Relaxed structures from a DFT study of AlH2Cl adsorbed on Al-terminated θ-CuAl2(001)

They can include metastable forms and reference structures, such as a clean host or a free molecule. Learned potentials proposed many of the starting structures, and made any amorphous part.

A slab (Al65ClCu24H2), relaxed in rev-vdW-DF2 with the first 48 atoms held:
92
Lattice="12.0884 0 0 0 12.0884 0 0 0 25" pbc="T T F"
Al 3.979 0.957 6
Al 10.023 0.957 6
Al 0.957 2.065 6
Al 7.001 2.065 6
Al 5.088 3.979 6
Al 11.132 3.979 6
Al 2.065 5.088 6
Al 8.11 5.088 6
Al 3.979 7.001 6
Al 10.023 7.001 6
Al 0.957 8.11 6
Al 7.001 8.11 6
Al 5.088 10.023 6
Al 11.132 10.023 6
Al 2.065 11.132 6
Al 8.11 11.132 6
Cu 0 0 7.218
Cu 6.044 0 7.218
Cu 3.022 3.022 7.218
Cu 9.066 3.022 7.218
Cu 0 6.044 7.218
Cu 6.044 6.044 7.218
Cu 3.022 9.066 7.218
Cu 9.066 9.066 7.218
Al 2.065 0.957 8.435
Al 8.11 0.957 8.435
Al 5.088 2.065 8.435
Al 11.132 2.065 8.435
Al 0.957 3.979 8.435
Al 7.001 3.979 8.435
Al 3.979 5.088 8.435
Al 10.023 5.088 8.435
Al 2.065 7.001 8.435
Al 8.11 7.001 8.435
Al 5.088 8.11 8.435
Al 11.132 8.11 8.435
Al 0.957 10.023 8.435
Al 7.001 10.023 8.435
Al 3.979 11.132 8.435
Al 10.023 11.132 8.435
Cu 0 0 9.653
Cu 6.044 0 9.653
Cu 3.022 3.022 9.653
Cu 9.066 3.022 9.653
Cu 0 6.044 9.653
Cu 6.044 6.044 9.653
Cu 3.022 9.066 9.653
Cu 9.066 9.066 9.653
Al 3.962 0.943 10.812
Al 10.011 0.936 10.808
Al 0.944 2.085 10.793
Al 6.984 2.075 10.815
Al 5.091 3.977 10.828
Al 11.141 3.98 10.827
Al 2.062 5.111 10.815
Al 8.117 5.112 10.791
Al 3.955 6.987 10.782
Al 6.968 8.12 10.796
Al 5.08 10.013 10.823
Al 11.16 10.004 10.777
Al 2.062 11.137 10.816
Al 8.116 11.138 10.824
Al 10.026 7.01 10.866
Al 0.949 8.094 10.88
Cu 12.087 0.024 12.102
Cu 3.046 3.029 12.111
Cu 9.058 2.986 12.112
Cu 6.006 6.035 12.111
Cu 2.997 9.079 12.136
Cu 9.019 9.066 12.121
Cu 6.04 12.081 12.13
Cu 12.061 6.069 12.205
Al 3.855 5.196 13.05
Al 8.168 0.874 13.087
Al 2.073 0.963 13.103
Al 5.141 2.104 13.097
Al 11.17 2.108 13.077
Al 0.984 3.904 13.113
Al 6.987 3.964 13.106
Al 9.84 5.082 13.073
Al 8.049 7 13.1
Al 5.051 8.087 13.115
Al 0.891 10.027 13.074
Al 6.903 9.954 13.085
Al 10.043 11.121 13.11
Al 3.924 11.191 13.097
Al 11.04 8.275 13.196
Al 2.072 7.103 13.298
Al 11.965 6.221 14.68
H 10.962 7.62 14.843
H 1.349 7.151 14.905
Cl 11.79 5.021 16.44

A slab (Al65ClCu24H2), relaxed in rev-vdW-DF2 with the first 48 atoms held:
92
Lattice="12.0884 0 0 0 12.0884 0 0 0 25" pbc="T T F"
Al 3.979 0.957 6
Al 10.023 0.957 6
Al 0.957 2.065 6
Al 7.001 2.065 6
Al 5.088 3.979 6
Al 11.132 3.979 6
Al 2.065 5.088 6
Al 8.11 5.088 6
Al 3.979 7.001 6
Al 10.023 7.001 6
Al 0.957 8.11 6
Al 7.001 8.11 6
Al 5.088 10.023 6
Al 11.132 10.023 6
Al 2.065 11.132 6
Al 8.11 11.132 6
Cu 0 0 7.218
Cu 6.044 0 7.218
Cu 3.022 3.022 7.218
Cu 9.066 3.022 7.218
Cu 0 6.044 7.218
Cu 6.044 6.044 7.218
Cu 3.022 9.066 7.218
Cu 9.066 9.066 7.218
Al 2.065 0.957 8.435
Al 8.11 0.957 8.435
Al 5.088 2.065 8.435
Al 11.132 2.065 8.435
Al 0.957 3.979 8.435
Al 7.001 3.979 8.435
Al 3.979 5.088 8.435
Al 10.023 5.088 8.435
Al 2.065 7.001 8.435
Al 8.11 7.001 8.435
Al 5.088 8.11 8.435
Al 11.132 8.11 8.435
Al 0.957 10.023 8.435
Al 7.001 10.023 8.435
Al 3.979 11.132 8.435
Al 10.023 11.132 8.435
Cu 0 0 9.653
Cu 6.044 0 9.653
Cu 3.022 3.022 9.653
Cu 9.066 3.022 9.653
Cu 0 6.044 9.653
Cu 6.044 6.044 9.653
Cu 3.022 9.066 9.653
Cu 9.066 9.066 9.653
Al 10.005 0.958 10.815
Al 0.963 2.08 10.844
Al 6.963 2.079 10.782
Al 11.151 3.964 10.773
Al 8.118 5.079 10.827
Al 3.967 6.988 10.778
Al 10.023 6.985 10.822
Al 0.961 8.129 10.815
Al 6.987 8.108 10.82
Al 5.085 10.01 10.822
Al 11.146 10.024 10.821
Al 8.114 11.139 10.823
Al 2.096 11.171 10.769
Al 3.988 0.998 10.872
Al 5.053 3.962 10.886
Al 2.074 5.092 10.854
Cu 12.056 0.031 12.12
Cu 9.052 3.022 12.107
Cu 6.086 6.015 12.125
Cu 0.032 6.078 12.132
Cu 3.03 9.104 12.106
Cu 9.072 9.064 12.132
Cu 6.044 12.032 12.112
Cu 2.981 3.062 12.179
Al 11.181 2.183 13.042
Al 6.898 3.816 13.04
Al 3.859 11.242 13.047
Al 8.074 0.974 13.127
Al 10.067 5.066 13.116
Al 8.207 6.927 13.086
Al 2.175 6.992 13.051
Al 5.048 8.051 13.136
Al 11.214 8.209 13.08
Al 6.924 9.9 13.084
Al 0.981 10.079 13.115
Al 9.938 11.204 13.083
Al 4.07 5.183 13.249
Al 1.935 0.957 13.282
Al 0.898 4.087 13.282
Al 5.131 1.817 13.388
Al 3.229 2.941 14.714
H 4.197 4.459 14.824
H 2.046 1.568 14.895
Cl 1.483 4.231 15.619

A slab (Al65ClCu24H2), relaxed in rev-vdW-DF2 with the first 48 atoms held:
92
Lattice="12.0884 0 0 0 12.0884 0 0 0 25" pbc="T T F"
Al 3.979 0.957 6
Al 10.023 0.957 6
Al 0.957 2.065 6
Al 7.001 2.065 6
Al 5.088 3.979 6
Al 11.132 3.979 6
Al 2.065 5.088 6
Al 8.11 5.088 6
Al 3.979 7.001 6
Al 10.023 7.001 6
Al 0.957 8.11 6
Al 7.001 8.11 6
Al 5.088 10.023 6
Al 11.132 10.023 6
Al 2.065 11.132 6
Al 8.11 11.132 6
Cu 0 0 7.218
Cu 6.044 0 7.218
Cu 3.022 3.022 7.218
Cu 9.066 3.022 7.218
Cu 0 6.044 7.218
Cu 6.044 6.044 7.218
Cu 3.022 9.066 7.218
Cu 9.066 9.066 7.218
Al 2.065 0.957 8.435
Al 8.11 0.957 8.435
Al 5.088 2.065 8.435
Al 11.132 2.065 8.435
Al 0.957 3.979 8.435
Al 7.001 3.979 8.435
Al 3.979 5.088 8.435
Al 10.023 5.088 8.435
Al 2.065 7.001 8.435
Al 8.11 7.001 8.435
Al 5.088 8.11 8.435
Al 11.132 8.11 8.435
Al 0.957 10.023 8.435
Al 7.001 10.023 8.435
Al 3.979 11.132 8.435
Al 10.023 11.132 8.435
Cu 0 0 9.653
Cu 6.044 0 9.653
Cu 3.022 3.022 9.653
Cu 9.066 3.022 9.653
Cu 0 6.044 9.653
Cu 6.044 6.044 9.653
Cu 3.022 9.066 9.653
Cu 9.066 9.066 9.653
Al 3.967 0.933 10.803
Al 10.004 0.932 10.812
Al 0.958 2.061 10.837
Al 6.982 2.056 10.818
Al 5.097 3.95 10.815
Al 11.149 3.958 10.81
Al 2.068 5.083 10.818
Al 8.116 5.09 10.828
Al 3.954 6.972 10.767
Al 10.01 6.984 10.82
Al 0.945 8.128 10.809
Al 6.975 8.122 10.827
Al 11.145 10.015 10.815
Al 2.083 11.137 10.807
Al 8.107 11.126 10.82
Al 5.089 10.012 10.879
Cu 12.086 0.001 12.124
Cu 3.017 2.994 12.133
Cu 9.059 3.002 12.12
Cu 6.048 6.019 12.133
Cu 12.083 6.042 12.121
Cu 9.088 9.041 12.115
Cu 3.044 9.064 12.127
Cu 6.02 12.051 12.124
Al 7.002 9.917 13.049
Al 2.158 0.838 13.073
Al 8.115 0.909 13.109
Al 5.089 2.031 13.126
Al 11.16 2.098 13.097
Al 6.948 3.89 13.096
Al 0.924 3.951 13.114
Al 3.928 5.082 13.082
Al 10.001 5.087 13.107
Al 8.159 6.945 13.104
Al 2.065 6.965 13.084
Al 11.207 8.165 13.091
Al 0.97 10.028 13.123
Al 9.984 11.153 13.101
Al 4.877 7.843 13.228
Al 4.007 11.073 13.293
H 4.777 8.022 14.982
H 4.375 10.578 14.983
Al 5.677 9.496 15.221
Cl 6.358 9.514 17.23

A slab (Al65ClCu24H2), relaxed in rev-vdW-DF2 with the first 48 atoms held:
92
Lattice="12.0884 0 0 0 12.0884 0 0 0 25" pbc="T T F"
Al 3.979 0.957 6
Al 10.023 0.957 6
Al 0.957 2.065 6
Al 7.001 2.065 6
Al 5.088 3.979 6
Al 11.132 3.979 6
Al 2.065 5.088 6
Al 8.11 5.088 6
Al 3.979 7.001 6
Al 10.023 7.001 6
Al 0.957 8.11 6
Al 7.001 8.11 6
Al 5.088 10.023 6
Al 11.132 10.023 6
Al 2.065 11.132 6
Al 8.11 11.132 6
Cu 0 0 7.218
Cu 6.044 0 7.218
Cu 3.022 3.022 7.218
Cu 9.066 3.022 7.218
Cu 0 6.044 7.218
Cu 6.044 6.044 7.218
Cu 3.022 9.066 7.218
Cu 9.066 9.066 7.218
Al 2.065 0.957 8.435
Al 8.11 0.957 8.435
Al 5.088 2.065 8.435
Al 11.132 2.065 8.435
Al 0.957 3.979 8.435
Al 7.001 3.979 8.435
Al 3.979 5.088 8.435
Al 10.023 5.088 8.435
Al 2.065 7.001 8.435
Al 8.11 7.001 8.435
Al 5.088 8.11 8.435
Al 11.132 8.11 8.435
Al 0.957 10.023 8.435
Al 7.001 10.023 8.435
Al 3.979 11.132 8.435
Al 10.023 11.132 8.435
Cu 0 0 9.653
Cu 6.044 0 9.653
Cu 3.022 3.022 9.653
Cu 9.066 3.022 9.653
Cu 0 6.044 9.653
Cu 6.044 6.044 9.653
Cu 3.022 9.066 9.653
Cu 9.066 9.066 9.653
Al 3.974 0.94 10.817
Al 9.999 0.942 10.834
Al 0.946 2.082 10.82
Al 6.978 2.091 10.773
Al 5.092 3.979 10.816
Al 11.14 3.976 10.826
Al 2.08 5.105 10.812
Al 8.123 5.118 10.81
Al 3.976 7.002 10.829
Al 10.008 7.013 10.821
Al 0.935 8.135 10.813
Al 6.986 8.136 10.805
Al 5.102 10.017 10.809
Al 11.127 10.03 10.821
Al 2.08 11.143 10.813
Al 8.108 11.14 10.884
Cu 0.021 0.025 12.108
Cu 3.02 3.02 12.125
Cu 9.073 3.046 12.12
Cu 6.039 6.062 12.126
Cu 12.081 6.067 12.121
Cu 3.01 9.065 12.118
Cu 9.037 9.105 12.133
Cu 6.066 12.08 12.142
Al 2.136 0.896 13.093
Al 5.102 2.102 13.089
Al 11.184 2.125 13.099
Al 0.94 3.984 13.109
Al 6.964 3.982 13.082
Al 3.947 5.114 13.109
Al 9.977 5.162 13.099
Al 2.095 6.967 13.094
Al 8.119 7.014 13.113
Al 5.151 8.202 13.069
Al 11.138 8.162 13.111
Al 0.918 10.011 13.104
Al 3.985 11.12 13.128
Al 10.017 11.223 13.064
Al 7.939 1.183 13.203
Al 7.003 10.038 13.289
H 7.925 1.208 14.963
Al 9.016 11.995 15.352
Cl 7.408 10.421 15.68
H 9.744 0.298 16.707

A slab (Al65ClCu24H2), relaxed in rev-vdW-DF2 with the first 48 atoms held:
92
Lattice="12.0884 0 0 0 12.0884 0 0 0 25" pbc="T T F"
Al 3.979 0.957 6
Al 10.023 0.957 6
Al 0.957 2.065 6
Al 7.001 2.065 6
Al 5.088 3.979 6
Al 11.132 3.979 6
Al 2.065 5.088 6
Al 8.11 5.088 6
Al 3.979 7.001 6
Al 10.023 7.001 6
Al 0.957 8.11 6
Al 7.001 8.11 6
Al 5.088 10.023 6
Al 11.132 10.023 6
Al 2.065 11.132 6
Al 8.11 11.132 6
Cu 0 0 7.218
Cu 6.044 0 7.218
Cu 3.022 3.022 7.218
Cu 9.066 3.022 7.218
Cu 0 6.044 7.218
Cu 6.044 6.044 7.218
Cu 3.022 9.066 7.218
Cu 9.066 9.066 7.218
Al 2.065 0.957 8.435
Al 8.11 0.957 8.435
Al 5.088 2.065 8.435
Al 11.132 2.065 8.435
Al 0.957 3.979 8.435
Al 7.001 3.979 8.435
Al 3.979 5.088 8.435
Al 10.023 5.088 8.435
Al 2.065 7.001 8.435
Al 8.11 7.001 8.435
Al 5.088 8.11 8.435
Al 11.132 8.11 8.435
Al 0.957 10.023 8.435
Al 7.001 10.023 8.435
Al 3.979 11.132 8.435
Al 10.023 11.132 8.435
Cu 0 0 9.653
Cu 6.044 0 9.653
Cu 3.022 3.022 9.653
Cu 9.066 3.022 9.653
Cu 0 6.044 9.653
Cu 6.044 6.044 9.653
Cu 3.022 9.066 9.653
Cu 9.066 9.066 9.653
Al 10.007 0.945 10.814
Al 0.957 2.063 10.822
Al 6.987 2.067 10.806
Al 5.101 3.952 10.801
Al 11.149 3.956 10.811
Al 2.081 5.078 10.819
Al 8.11 5.083 10.835
Al 3.966 6.97 10.808
Al 10.006 6.981 10.81
Al 0.951 8.111 10.824
Al 6.995 8.107 10.809
Al 5.105 9.999 10.788
Al 11.144 10.006 10.82
Al 2.093 11.145 10.822
Al 8.115 11.149 10.817
Al 3.982 0.954 10.874
Cu 3.043 2.991 12.125
Cu 9.071 3.022 12.123
Cu 0.007 6.026 12.12
Cu 6.052 6.012 12.124
Cu 3.024 9.046 12.13
Cu 9.073 9.066 12.12
Cu 6.012 12.078 12.146
Cu 12.067 12.062 12.116
Al 2.084 0.834 13.031
Al 8.089 0.966 13.129
Al 11.17 2.084 13.098
Al 0.944 3.933 13.106
Al 6.914 3.86 13.068
Al 3.972 5.068 13.116
Al 9.992 5.122 13.097
Al 2.114 6.928 13.098
Al 8.137 6.977 13.109
Al 5.135 8.093 13.075
Al 11.15 8.106 13.108
Al 0.906 9.959 13.093
Al 6.988 9.968 13.079
Al 9.944 11.193 13.089
Al 5.056 2.016 13.283
Al 4.127 10.915 13.256
H 4.674 1.673 14.974
Al 3.246 0.803 15.346
Cl 4.227 10.841 15.677
H 2.649 1.331 16.721
